Relaxed structures from a DFT study of one Ga atom on free-standing graphene with a divacancy whose 4 rim atoms are replaced by N

They can include metastable forms and reference structures, such as a clean host or a free molecule. Learned potentials proposed many of the starting structures, and made any amorphous part.

A slab (C66GaN4), relaxed in r2SCAN+rVV10:
71
Lattice="14.7285 0 0 -7.3642 12.7552 0 0 0 14" pbc="T T F"
Ga -0.001 0 6.95
C 9.23 0.34 6.981
C 11.723 0.281 6.968
C 4.266 0.382 6.981
C 6.745 0.356 6.987
N 1.846 0.484 6.965
C 11.76 1.713 6.967
N -0.506 1.842 6.965
C 4.312 1.8 6.999
C 6.772 1.769 6.996
C 9.252 1.754 6.982
C 1.886 1.851 6.984
C 10.501 2.44 6.976
C 3.099 2.534 7.006
C 5.543 2.485 7.009
C 8.013 2.466 6.994
C 12.982 2.462 6.97
C 0.658 2.56 6.984
C -1.805 3.887 6.982
C 3.088 3.937 7.03
C 5.542 3.901 7.028
C 8.005 3.881 7.004
C 10.471 3.864 6.983
C 0.643 3.952 7.006
C -0.599 4.636 6.999
C 1.863 4.644 7.03
C 4.317 4.617 7.041
C 6.77 4.594 7.023
C 9.234 4.582 6.995
C 11.684 4.591 6.983
C -3.066 6.021 6.988
C -0.622 6.044 7.01
C 1.838 6.049 7.041
C 4.298 6.022 7.05
C 6.756 6.005 7.027
C 9.218 6.005 6.997
C 3.064 6.734 7.049
C 5.524 6.707 7.04
C 7.983 6.712 7.009
C 10.427 6.735 6.988
C -1.856 6.751 6.997
C 0.605 6.751 7.028
C 3.044 8.139 7.039
C 5.498 8.112 7.028
C 7.961 8.12 6.998
C -4.323 8.164 6.982
C -1.873 8.174 6.994
C 0.591 8.161 7.022
C 4.273 8.819 7.027
C 6.719 8.803 7.004
C -3.11 8.891 6.982
C -0.644 8.875 7.003
C 1.82 8.855 7.026
C 9.166 8.868 6.981
C 4.262 10.222 7.003
C 6.704 10.195 6.982
C -5.621 10.294 6.969
C -3.14 10.316 6.976
C -0.651 10.289 6.993
C 1.819 10.271 7.007
C 5.475 10.905 6.982
N 7.867 10.914 6.964
C -4.399 11.043 6.967
C -1.891 11.002 6.981
C 0.589 10.987 6.995
C 3.05 10.956 6.996
N 5.516 12.272 6.963
C -1.868 12.416 6.982
C 0.617 12.399 6.986
C 3.095 12.374 6.98
C -4.361 12.475 6.969

A slab (C66GaN4), relaxed in r2SCAN+rVV10:
71
Lattice="14.7285 0 0 -7.3642 12.7552 0 0 0 14" pbc="T T F"
Ga -0.001 0 6.978
C 9.229 0.34 6.978
C 11.723 0.281 6.973
C 4.267 0.382 6.988
C 6.745 0.356 6.986
N 1.846 0.484 6.981
C 11.76 1.713 6.985
N -0.506 1.842 6.981
C 4.312 1.8 6.995
C 6.772 1.769 7
C 9.252 1.754 6.994
C 1.886 1.851 6.984
C 10.501 2.44 6.997
C 3.1 2.534 6.992
C 5.543 2.485 7.005
C 8.013 2.466 7.006
C 12.982 2.462 6.988
C 0.658 2.561 6.984
C -1.805 3.887 6.998
C 3.088 3.937 6.998
C 5.542 3.901 7.016
C 8.005 3.881 7.023
C 10.471 3.864 7.013
C 0.643 3.953 6.989
C -0.599 4.636 6.995
C 1.863 4.644 6.994
C 4.317 4.617 7.01
C 6.77 4.594 7.027
C 9.234 4.582 7.026
C 11.684 4.591 7.011
C -3.066 6.021 7.017
C -0.622 6.044 6.998
C 1.838 6.049 6.994
C 4.298 6.022 7.009
C 6.756 6.005 7.03
C 9.218 6.005 7.032
C 3.064 6.734 6.997
C 5.524 6.707 7.017
C 7.983 6.712 7.032
C 10.427 6.735 7.026
C -1.856 6.751 7.007
C 0.606 6.751 6.992
C 3.044 8.139 6.987
C 5.498 8.112 7.005
C 7.961 8.12 7.022
C -4.323 8.164 7.02
C -1.873 8.174 7.003
C 0.591 8.162 6.987
C 4.273 8.819 6.987
C 6.719 8.803 7.006
C -3.11 8.891 7.007
C -0.644 8.874 6.99
C 1.82 8.854 6.979
C 9.166 8.868 7.016
C 4.262 10.221 6.974
C 6.704 10.195 6.99
C -5.621 10.294 7.001
C -3.14 10.315 6.997
C -0.652 10.289 6.984
C 1.819 10.271 6.971
C 5.475 10.904 6.976
N 7.867 10.914 6.99
C -4.399 11.042 6.994
C -1.891 11.002 6.988
C 0.589 10.987 6.975
C 3.05 10.956 6.968
N 5.516 12.272 6.971
C -1.868 12.416 6.986
C 0.616 12.399 6.978
C 3.095 12.374 6.97
C -4.361 12.475 6.986

A slab (C66N4), relaxed in r2SCAN+rVV10:
70
Lattice="14.7285 0 0 -7.3642 12.7552 0 0 0 14" pbc="T T F"
N 1.857 0.453 6.874
C 1.856 1.774 6.904
N -0.576 1.857 6.88
C 0.568 2.517 6.906
C -4.361 12.507 6.944
C 4.274 0.404 6.968
C 6.74 0.381 6.996
C 9.207 0.367 7.015
C 11.73 1.75 7.005
C 4.292 1.814 6.97
C 6.759 1.797 6.998
C 9.232 1.778 7.013
C 3.067 2.522 6.961
C 5.531 2.512 6.99
C 7.998 2.492 7.007
C 10.492 2.465 7.006
C 12.971 2.5 6.953
C -1.827 3.926 6.975
C 0.61 3.941 6.962
C 3.066 3.935 6.983
C 5.525 3.921 6.999
C 7.988 3.91 7.007
C 10.457 3.899 6.998
C -0.615 4.647 6.973
C 1.835 4.646 6.983
C 4.291 4.633 6.999
C 6.758 4.62 7.008
C 9.221 4.611 7.005
C 11.666 4.626 6.994
C 4.284 6.049 7.009
C 6.747 6.038 7.016
C 9.203 6.032 7.01
C -3.08 6.051 6.999
C -0.63 6.069 6.988
C 1.827 6.056 6.997
C 7.97 6.737 7.02
C -1.863 6.775 6.996
C 0.593 6.769 6.995
C 3.056 6.758 7.007
C 5.514 6.75 7.018
C 10.421 6.756 7.006
C -4.326 8.181 7.01
C -1.881 8.196 7
C 0.582 8.186 7.002
C 3.049 8.173 7.015
C 5.505 8.161 7.03
C 7.955 8.159 7.034
C -3.117 8.908 7.005
C -0.648 8.896 6.999
C 1.815 8.886 7.011
C 4.274 8.871 7.029
C 6.73 8.866 7.046
C 9.167 8.88 7.029
C -5.631 10.306 7.049
C -3.152 10.342 6.995
C -0.658 10.315 6.996
C 1.809 10.294 7.017
C 4.273 10.285 7.047
C -1.892 11.028 6.988
C 0.582 11.01 7.005
C 3.048 10.992 7.035
C -4.39 11.057 6.995
C -1.867 12.439 6.986
C 0.6 12.426 7.005
C 3.066 12.403 7.034
C 11.701 0.3 7.057
C 6.773 10.29 7.099
N 7.917 10.949 7.121
C 5.484 11.033 7.1
N 5.484 12.354 7.126
